Relaxed point defects in Al5GaScIn5S17Te (P1)

Each is one defect in a periodic cell, named by the atoms that it adds and removes. Nearby atoms may have rearranged, and its site needn't be the most stable one. Unless it was free, the lattice is the bulk crystal's, which may come from another functional.

Be in place of one Al atom (Al14BeGa3In15S51Sc3Te3, charge +1), loosely relaxed in r2SCAN:
90
Lattice="10.2964 5.9411 0.025 0.0072 -11.8948 -0.0047 3.3901 5.9382 -17.9277" pbc="T T T"
Al 5.427 5.98 -17.727
S 9.253 8.169 -15.971
S 12.7 2.24 -15.862
S 5.832 2.15 -15.794
Te 2.978 3.881 -15.667
S 12.302 5.941 -15.676
S 8.909 -0.06 -15.62
In 11.427 0.129 -15.611
S 5.477 5.992 -15.461
In 8.015 6.024 -15.477
In 4.53 0.043 -15.437
Te 6.161 -2.16 -15.304
Te 9.583 3.742 -15.298
Ga 11.352 7.942 -15.21
Ga 4.404 -3.969 -14.866
Ga 7.876 1.871 -14.88
S 11.443 0.152 -12.861
S 11.3 7.987 -12.851
S 7.973 6.233 -12.796
S 4.403 0.213 -12.744
S 4.4 -4.085 -12.574
S 7.77 1.849 -12.583
In 9.172 4.03 -12.362
In 5.763 -1.893 -12.346
S 4.689 3.965 -12.094
S 8.283 -1.9 -12.029
In 12.52 -1.9 -11.998
S 11.677 3.933 -12.034
Al 9.137 -3.965 -11.941
Al 5.59 1.902 -11.897
Al 12.537 1.872 -11.86
S 8.925 3.967 -9.756
S 9.289 -4.231 -9.663
S 5.532 -1.977 -9.74
S 2.061 -7.97 -9.555
S 2.372 -4.266 -9.615
S 5.795 1.724 -9.625
In 8.041 -1.993 -9.368
In 11.439 3.944 -9.386
In 4.62 3.953 -9.319
S 5.844 -5.771 -9.129
S 2.413 0.155 -9.13
S 9.283 0.171 -9.065
Al 4.63 -0.106 -8.895
Al 8.069 5.86 -8.919
Al 11.488 -0.078 -8.78
S 11.305 3.793 -6.764
S 7.891 -2.171 -6.736
S 4.472 3.817 -6.706
S 1.406 -5.969 -6.55
S 4.841 -0.044 -6.631
S 8.253 5.919 -6.639
In 5.705 -5.885 -6.415
In 2.279 0.026 -6.439
In 9.122 0.018 -6.396
S 11.336 -3.756 -6.174
S 4.427 -3.742 -6.135
S 7.898 2.197 -6.136
Al 2.382 -7.925 -5.898
Al 5.804 -1.977 -5.917
Al 9.231 3.993 -5.912
S 5.733 -6.076 -3.766
S 2.29 -0.268 -3.825
S 9.241 -0.161 -3.765
S 2.403 -7.791 -3.62
Be 1.117 -1.89 -3.564
S 5.842 -1.764 -3.643
S 9.381 4.191 -3.642
In 1.097 -10.006 -3.527
In 8.035 2.036 -3.457
In 4.445 -3.916 -3.433
S 8.903 -3.899 -3.181
S 5.502 2.039 -3.219
Al 4.582 -7.822 -2.965
S 1.981 -3.616 -2.996
Al 8.008 -1.851 -2.975
S 1.256 -10.05 -0.824
S 4.644 -4.015 -0.774
S 8.106 1.944 -0.809
S 4.458 -7.73 -0.698
S 7.859 -1.707 -0.705
Sc 5.584 1.886 -0.654
Sc 9.089 -3.925 -0.607
Sc 2.16 -3.901 -0.466
S 0.985 -6.041 -0.282
S 7.776 -6.006 -0.324
S 4.214 -0.197 -0.241
Al 9.075 0.081 -0.06
Al 5.571 -5.88 -0.005
S 0.527 -1.819 -0.032
